Relaxed structures from a DFT study of C2H2 adsorbed on Ni-terminated δ-Ni2Si(100) (axes b < a < c)

They can include metastable forms and reference structures, such as a clean host or a free molecule. Learned potentials proposed many of the starting structures, and made any amorphous part.

A slab (C2H2Ni48Si24), relaxed in rev-vdW-DF2 with the first 32 atoms held:
76
Lattice="10.2355 0 0 -0.551 10.2207 0 0 0 22.5" pbc="T T F"
Ni 0.311 1.679 6
Ni 7.85 4.234 6
Ni 5.154 6.789 6
Ni 2.457 9.344 6
Ni 4.737 0.949 6.646
Ni 2.041 3.504 6.646
Ni 9.58 6.059 6.646
Ni 6.883 8.614 6.646
Si 9.008 0.055 6.872
Si 6.311 2.61 6.872
Si 3.615 5.165 6.872
Si 0.918 7.72 6.872
Si 2.542 1.332 7.232
Si -0.155 3.887 7.232
Si 7.384 6.443 7.232
Si 4.687 8.998 7.232
Ni 8.507 2.226 7.459
Ni 5.81 4.782 7.459
Ni 3.114 7.337 7.459
Ni 0.417 9.892 7.459
Ni 6.777 0.401 8.104
Ni 4.081 2.956 8.104
Ni 1.384 5.511 8.104
Ni 8.923 8.067 8.104
Ni 0.762 2.154 8.508
Ni 8.3 4.709 8.508
Ni 5.604 7.264 8.508
Ni 2.907 9.819 8.508
Ni 9.268 0.329 9.154
Ni 6.571 2.884 9.154
Ni 3.874 5.439 9.154
Ni 1.178 7.994 9.154
Si 4.995 1.221 9.343
Si 7.141 8.886 9.343
Si 2.31 3.782 9.361
Si 9.843 6.343 9.361
Si 8.74 2.472 9.781
Si 6.037 5.024 9.782
Si 3.342 7.578 9.791
Si 0.647 10.132 9.782
Ni 2.771 1.579 9.935
Ni 0.097 4.153 9.914
Ni 7.618 6.685 9.935
Ni 4.922 9.245 9.925
Ni 7.197 0.844 10.534
Ni 4.516 3.37 10.525
Ni 9.313 8.524 10.525
Ni 1.847 6 10.641
Ni 0.358 1.74 11.035
Ni 7.91 4.284 11.035
Ni 5.154 6.817 11.047
Ni 2.484 9.346 11.047
Ni 4.703 0.912 11.569
Ni 2.022 3.513 11.6
Ni 9.591 6.041 11.6
Ni 6.848 8.578 11.569
Ni 8.473 2.191 12.208
Si -0.201 3.839 12.218
Ni 5.787 4.726 12.182
Ni 0.363 9.865 12.182
Si 2.514 1.302 12.257
Si 6.243 2.519 12.254
Si 3.542 5.095 12.335
Si 7.356 6.414 12.257
Si 0.853 7.644 12.336
Si 4.713 9.024 12.263
Si 8.37 10.202 12.254
Ni 3.171 7.398 12.359
Ni 6.752 0.375 12.915
Ni 4.056 2.895 12.88
Ni 8.863 8.038 12.88
Ni 1.236 5.355 13.077
C 2.925 6.11 13.927
C 1.901 7.08 13.927
H 3.522 5.91 14.823
H 1.669 7.665 14.824

A slab (C2H2Ni48Si24), relaxed in rev-vdW-DF2 with the first 32 atoms held:
76
Lattice="10.2355 0 0 -0.551 10.2207 0 0 0 22.5" pbc="T T F"
Ni 0.311 1.679 6
Ni 7.85 4.234 6
Ni 5.154 6.789 6
Ni 2.457 9.344 6
Ni 4.737 0.949 6.646
Ni 2.041 3.504 6.646
Ni 9.58 6.059 6.646
Ni 6.883 8.614 6.646
Si 9.008 0.055 6.872
Si 6.311 2.61 6.872
Si 3.615 5.165 6.872
Si 0.918 7.72 6.872
Si 2.542 1.332 7.232
Si -0.155 3.887 7.232
Si 7.384 6.443 7.232
Si 4.687 8.998 7.232
Ni 8.507 2.226 7.459
Ni 5.81 4.782 7.459
Ni 3.114 7.337 7.459
Ni 0.417 9.892 7.459
Ni 6.777 0.401 8.104
Ni 4.081 2.956 8.104
Ni 1.384 5.511 8.104
Ni 8.923 8.067 8.104
Ni 0.762 2.154 8.508
Ni 8.3 4.709 8.508
Ni 5.604 7.264 8.508
Ni 2.907 9.819 8.508
Ni 9.268 0.329 9.154
Ni 6.571 2.884 9.154
Ni 3.874 5.439 9.154
Ni 1.178 7.994 9.154
Si 2.284 3.752 9.154
Si 7.144 8.892 9.349
Si 4.995 1.218 9.402
Si 9.834 6.34 9.393
Si 8.725 2.462 9.793
Si 6.058 5.025 9.776
Si 3.333 7.599 9.786
Si 0.642 10.116 9.787
Ni 2.773 1.57 9.94
Ni 0.078 4.142 9.885
Ni 7.618 6.695 9.929
Ni 4.928 9.247 9.928
Ni 7.17 0.851 10.546
Ni 9.328 8.481 10.535
Ni 4.576 3.362 10.559
Ni 1.758 6.004 10.592
Ni 7.925 4.301 11.026
Ni 5.215 6.868 11.036
Ni 0.333 1.691 11.07
Ni 2.522 9.423 11.062
Ni 2.076 3.514 11.304
Ni 6.881 8.621 11.582
Ni 4.626 1.001 11.671
Ni 9.627 5.966 11.659
Si 3.668 5.216 11.829
Ni 8.436 2.22 12.218
Si -0.108 3.78 12.201
Ni 5.855 4.778 12.218
Ni 3.084 7.347 12.234
Ni 0.395 9.788 12.182
Si 8.96 0.011 12.287
Si 2.384 1.367 12.324
Si 6.179 2.549 12.329
Si 7.411 6.452 12.258
Si 0.858 7.556 12.335
Si 4.676 9.026 12.256
Ni 6.742 0.383 12.904
Ni 3.914 3.203 12.948
Ni 8.904 8.033 12.906
Ni 1.613 5.052 13.027
C 2.493 2.232 14.027
C 2.203 3.592 14.128
H 2.763 1.645 14.915
H 2.231 4.055 15.134

A slab (C2H2Ni48Si24), relaxed in rev-vdW-DF2 with the first 32 atoms held:
76
Lattice="10.2355 0 0 -0.551 10.2207 0 0 0 22.5" pbc="T T F"
Ni 0.311 1.679 6
Ni 7.85 4.234 6
Ni 5.154 6.789 6
Ni 2.457 9.344 6
Ni 4.737 0.949 6.646
Ni 2.041 3.504 6.646
Ni 9.58 6.059 6.646
Ni 6.883 8.614 6.646
Si 9.008 0.055 6.872
Si 6.311 2.61 6.872
Si 3.615 5.165 6.872
Si 0.918 7.72 6.872
Si 2.542 1.332 7.232
Si -0.155 3.887 7.232
Si 7.384 6.443 7.232
Si 4.687 8.998 7.232
Ni 8.507 2.226 7.459
Ni 5.81 4.782 7.459
Ni 3.114 7.337 7.459
Ni 0.417 9.892 7.459
Ni 6.777 0.401 8.104
Ni 4.081 2.956 8.104
Ni 1.384 5.511 8.104
Ni 8.923 8.067 8.104
Ni 0.762 2.154 8.508
Ni 8.3 4.709 8.508
Ni 5.604 7.264 8.508
Ni 2.907 9.819 8.508
Ni 9.268 0.329 9.154
Ni 6.571 2.884 9.154
Ni 3.874 5.439 9.154
Ni 1.178 7.994 9.154
Si 7.143 8.889 9.337
Si 5 1.226 9.367
Si 2.304 3.782 9.366
Si 9.842 6.336 9.367
Si 8.729 2.46 9.782
Si 6.049 5.025 9.774
Si 3.343 7.588 9.774
Si 0.638 10.127 9.782
Ni 2.773 1.589 9.914
Ni 0.09 4.132 9.914
Ni 7.624 6.691 9.943
Ni 4.922 9.251 9.942
Ni 7.191 0.852 10.547
Ni 9.351 8.504 10.547
Ni 4.49 3.424 10.554
Ni 1.829 5.945 10.554
Ni 7.921 4.273 11.01
Ni 2.493 9.417 11.009
Ni 0.299 1.666 11.062
Ni 5.175 6.812 11.082
Ni 4.705 0.95 11.612
Ni 1.959 3.418 11.617
Ni 9.583 6.026 11.612
Ni 6.866 8.597 11.559
Si 3.662 5.215 12.095
Si 2.524 1.249 12.21
Si 9.998 3.865 12.209
Ni 5.864 4.705 12.194
Ni 3.033 7.387 12.195
Ni 8.444 2.206 12.252
Si 6.207 2.49 12.342
Si 7.366 6.438 12.27
Si 0.803 7.608 12.344
Si 4.684 8.979 12.27
Ni 0.401 9.827 12.251
Si 8.402 10.217 12.254
Ni 6.761 0.329 12.92
Ni 8.852 8.046 12.921
Ni 3.955 2.965 12.957
Ni 1.4 5.386 12.958
C 2.173 3.643 13.702
C 3.129 4.654 13.912
H 1.642 3.083 14.478
H 3.5 5.043 14.865

A slab (C2H2Ni48Si24), relaxed in rev-vdW-DF2 with the first 32 atoms held:
76
Lattice="10.2355 0 0 -0.551 10.2207 0 0 0 22.5" pbc="T T F"
Ni 0.311 1.679 6
Ni 7.85 4.234 6
Ni 5.154 6.789 6
Ni 2.457 9.344 6
Ni 4.737 0.949 6.646
Ni 2.041 3.504 6.646
Ni 9.58 6.059 6.646
Ni 6.883 8.614 6.646
Si 9.008 0.055 6.872
Si 6.311 2.61 6.872
Si 3.615 5.165 6.872
Si 0.918 7.72 6.872
Si 2.542 1.332 7.232
Si -0.155 3.887 7.232
Si 7.384 6.443 7.232
Si 4.687 8.998 7.232
Ni 8.507 2.226 7.459
Ni 5.81 4.782 7.459
Ni 3.114 7.337 7.459
Ni 0.417 9.892 7.459
Ni 6.777 0.401 8.104
Ni 4.081 2.956 8.104
Ni 1.384 5.511 8.104
Ni 8.923 8.067 8.104
Ni 0.762 2.154 8.508
Ni 8.3 4.709 8.508
Ni 5.604 7.264 8.508
Ni 2.907 9.819 8.508
Ni 9.268 0.329 9.154
Ni 6.571 2.884 9.154
Ni 3.874 5.439 9.154
Ni 1.178 7.994 9.154
Si 4.987 1.227 9.339
Si 7.131 8.87 9.268
Si 2.295 3.785 9.359
Si 9.841 6.322 9.392
Si 8.756 2.493 9.728
Si 6.047 5.02 9.806
Si 3.335 7.578 9.789
Si 0.666 10.139 9.775
Ni 2.783 1.591 9.942
Ni 7.611 6.68 9.947
Ni 4.927 9.255 9.903
Ni 0.078 4.143 9.972
Ni 7.2 0.926 10.548
Ni 4.493 3.412 10.536
Ni 1.798 5.955 10.544
Ni 9.407 8.444 10.53
Ni 0.324 1.742 11.044
Ni 2.541 9.418 11.017
Ni 7.904 4.117 11.128
Ni 5.157 6.833 11.069
Ni 6.832 8.637 11.476
Ni 4.772 0.928 11.587
Ni 2.025 3.486 11.593
Si 9.041 0.056 11.746
Ni 9.468 6.054 11.653
Si 6.279 2.545 12.218
Ni 5.783 4.764 12.222
Ni 3.022 7.339 12.223
Si 4.651 8.974 12.246
Ni 0.453 9.86 12.195
Si 2.563 1.332 12.275
Si -0.191 3.845 12.301
Si 3.543 5.125 12.282
Si 7.311 6.481 12.274
Si 0.758 7.622 12.311
Ni 8.512 2.078 12.566
Ni 4.072 2.936 12.898
Ni 1.325 5.464 12.899
Ni 8.717 8.309 12.94
Ni 6.779 0.298 12.975
C 8.382 0.806 14.067
C 7.883 9.646 14.094
H 8.386 1.401 14.995
H 7.722 9.099 15.041

A slab (C2H2Ni48Si24), relaxed in rev-vdW-DF2 with the first 32 atoms held:
76
Lattice="10.2355 0 0 -0.551 10.2207 0 0 0 22.5" pbc="T T F"
Ni 0.311 1.679 6
Ni 7.85 4.234 6
Ni 5.154 6.789 6
Ni 2.457 9.344 6
Ni 4.737 0.949 6.646
Ni 2.041 3.504 6.646
Ni 9.58 6.059 6.646
Ni 6.883 8.614 6.646
Si 9.008 0.055 6.872
Si 6.311 2.61 6.872
Si 3.615 5.165 6.872
Si 0.918 7.72 6.872
Si 2.542 1.332 7.232
Si -0.155 3.887 7.232
Si 7.384 6.443 7.232
Si 4.687 8.998 7.232
Ni 8.507 2.226 7.459
Ni 5.81 4.782 7.459
Ni 3.114 7.337 7.459
Ni 0.417 9.892 7.459
Ni 6.777 0.401 8.104
Ni 4.081 2.956 8.104
Ni 1.384 5.511 8.104
Ni 8.923 8.067 8.104
Ni 0.762 2.154 8.508
Ni 8.3 4.709 8.508
Ni 5.604 7.264 8.508
Ni 2.907 9.819 8.508
Ni 9.268 0.329 9.154
Ni 6.571 2.884 9.154
Ni 3.874 5.439 9.154
Ni 1.178 7.994 9.154
Si 2.289 3.759 9.269
Si 9.829 6.337 9.338
Si 4.999 1.211 9.392
Si 7.137 8.895 9.359
Si 3.363 7.603 9.728
Si 8.728 2.468 9.789
Si 6.06 5.028 9.775
Si 0.654 10.13 9.806
Ni 2.768 1.569 9.947
Ni 0.085 4.145 9.903
Ni 7.625 6.702 9.942
Ni 4.92 9.253 9.972
Ni 7.191 0.845 10.544
Ni 4.564 3.334 10.53
Ni 1.807 6.035 10.548
Ni 9.335 8.522 10.536
Ni 7.934 4.307 11.016
Ni 5.166 6.852 11.044
Ni 0.315 1.723 11.069
Ni 2.51 9.227 11.127
Ni 1.99 3.528 11.476
Ni 9.614 6.039 11.586
Ni 6.867 8.597 11.593
Ni 4.625 0.943 11.654
Si 3.649 5.165 11.747
Ni 8.415 2.229 12.223
Si -0.192 3.864 12.246
Ni 5.847 4.748 12.195
Si 0.885 7.655 12.218
Ni 0.389 9.874 12.222
Si 8.936 0.014 12.282
Si 2.469 1.37 12.273
Si 6.151 2.511 12.312
Si 7.404 6.443 12.275
Si 4.651 8.955 12.301
Ni 3.118 7.189 12.563
Ni 6.718 0.353 12.899
Ni 3.875 3.197 12.94
Ni 8.914 8.047 12.898
Ni 1.383 5.409 12.974
C 3.038 4.534 14.092
C 2.987 5.916 14.064
H 2.872 3.989 15.039
H 2.989 6.51 14.992
